Relaxed surfaces of Re3Ni4 (I4/mmm)

Miller indices refer to the conventional cell with roughly a = 2.6 Å, c = 26.2 Å. A slab's termination, or an adsorbate's site, needn't be the most stable one. Unless it was free, the lattice is the bulk crystal's, which may come from another functional.

A (001) slab (4 Ni and 3 Re atoms), relaxed in r2SCAN:
7
Lattice="2.5846 0 0 0 2.5846 0 0 0 25.6629" pbc="T T F"
Ni 0 0 7.342
Re 1.292 1.292 9.031
Ni 0 0 10.947
Re 1.292 1.292 12.831
Ni 0 0 14.715
Re 1.292 1.292 16.632
Ni 0 0 18.321

A (107) slab (20 Ni and 15 Re atoms), relaxed in r2SCAN:
35
Lattice="2.5846 0 0 -1.2923 15.7148 0 0 0 23.1101" pbc="T T F"
Ni 0 0.011 7.275
Re 1.292 2.259 7.329
Ni 0 4.544 7.371
Re 1.292 6.816 7.417
Ni 0 9.091 7.422
Re 1.292 11.361 7.444
Ni 0 13.559 7.414
Re 1.292 0.731 9.299
Ni 0 3.035 9.435
Re 1.292 5.312 9.416
Ni 1.292 14.227 9.398
Ni 0 7.588 9.521
Re 1.292 9.881 9.471
Ni 0 12.091 9.48
Ni 0 1.53 11.505
Ni 1.292 12.754 11.531
Re 0 14.952 11.454
Re 1.292 3.812 11.555
Ni 0 6.093 11.605
Ni 0 10.584 11.579
Re 1.292 8.387 11.656
Ni 0 0.036 13.589
Ni 1.292 11.247 13.63
Re 0 13.457 13.639
Re 1.292 2.312 13.694
Ni 0 4.589 13.675
Ni 0 9.112 13.712
Re 1.292 6.892 13.811
Re 1.292 0.807 15.693
Ni 0 3.08 15.739
Ni 1.292 9.78 15.696
Re 0 11.977 15.666
Ni 1.292 14.248 15.688
Re 1.292 5.365 15.781
Ni 0 7.613 15.835

A (105) slab (20 Ni and 15 Re atoms), relaxed in r2SCAN:
35
Lattice="2.5846 0 0 -1.2923 14.383 0 0 0 25.678" pbc="T T F"
Ni 1.292 1.943 7.316
Re 1.292 14.228 7.676
Ni 0 12.003 7.998
Re 1.292 9.771 8.316
Ni 0 7.53 8.594
Re 1.292 5.272 8.864
Ni 0 3.066 9.055
Ni 1.292 0.911 9.562
Re 1.292 13.106 9.912
Ni 0 10.845 10.294
Re 1.292 8.581 10.513
Ni 0 6.327 10.846
Re 1.292 4.033 11.035
Ni 0 1.866 11.464
Ni 0 14.121 11.877
Re 1.292 11.956 12.284
Ni 0 9.684 12.569
Re 1.292 7.416 12.839
Ni 0 5.148 13.109
Re 1.292 2.876 13.394
Ni 0 0.711 13.801
Ni 0 12.966 14.214
Re 1.292 10.799 14.643
Ni 0 8.506 14.832
Re 1.292 6.251 15.165
Ni 0 3.987 15.384
Re 1.292 1.726 15.766
Ni 1.292 13.922 16.116
Ni 0 11.766 16.623
Re 1.292 9.56 16.814
Ni 0 7.302 17.084
Re 1.292 5.061 17.362
Ni 0 2.829 17.68
Re 1.292 0.604 18.002
Ni 1.292 12.89 18.362

A (103) slab (40 Ni and 30 Re atoms), relaxed in r2SCAN:
70
Lattice="2.5846 0 0 0 26.844 0 0 0 26.8924" pbc="T T F"
Re 0 26.769 7.386
Ni 1.292 5.658 7.715
Ni 0 19.006 7.717
Ni 1.292 24.683 8.039
Ni 0 11.251 8.085
Re 0 3.652 8.411
Re 1.292 16.994 8.423
Re 1.292 9.19 8.733
Re 0 22.517 8.676
Ni 1.292 1.477 8.913
Ni 0 14.84 9.114
Ni 0 7.038 9.263
Ni 1.292 20.388 9.254
Re 1.292 12.676 9.695
Re 0 26.105 9.723
Ni 1.292 4.994 10.1
Ni 0 18.367 10.104
Ni 0 10.466 10.544
Ni 1.292 23.938 10.455
Re 0 2.887 10.786
Re 1.292 16.272 10.812
Re 0 21.706 11.029
Re 1.292 8.279 11.073
Ni 1.292 0.679 11.55
Ni 0 14.12 11.587
Ni 0 6.227 11.846
Ni 1.292 19.645 11.82
Re 1.292 11.97 12.179
Re 0 25.353 12.249
Ni 1.292 4.201 12.566
Ni 0 17.621 12.577
Ni 0 9.736 12.923
Ni 1.292 23.156 12.882
Re 0 2.129 13.306
Re 1.292 15.56 13.34
Re 1.292 7.56 13.586
Re 0 20.973 13.552
Ni 0 13.378 14.01
Ni 1.292 26.797 13.97
Ni 0 5.488 14.326
Ni 1.292 18.912 14.315
Re 1.292 11.18 14.643
Re 0 24.563 14.713
Ni 1.292 3.462 15.047
Ni 0 16.888 15.072
Ni 0 9.01 15.342
Ni 1.292 22.413 15.306
Re 0 1.41 15.82
Re 1.292 14.827 15.863
Re 1.292 6.802 16.106
Re 0 20.261 16.081
Ni 1.292 26.067 16.348
Ni 0 12.596 16.437
Ni 0 4.695 16.792
Ni 1.292 18.166 16.788
Re 1.292 10.428 17.169
Re 0 23.857 17.198
Ni 1.292 2.652 17.63
Ni 0 16.145 17.639
Ni 1.292 21.693 17.778
Ni 0 8.212 17.979
Re 0 0.499 18.16
Re 1.292 14.017 18.216
Re 1.292 6.037 18.482
Re 0 19.539 18.469
Ni 1.292 25.282 18.807
Ni 0 11.85 18.854
Ni 0 4.031 19.178
Ni 1.292 17.528 19.175
Re 1.292 9.764 19.506
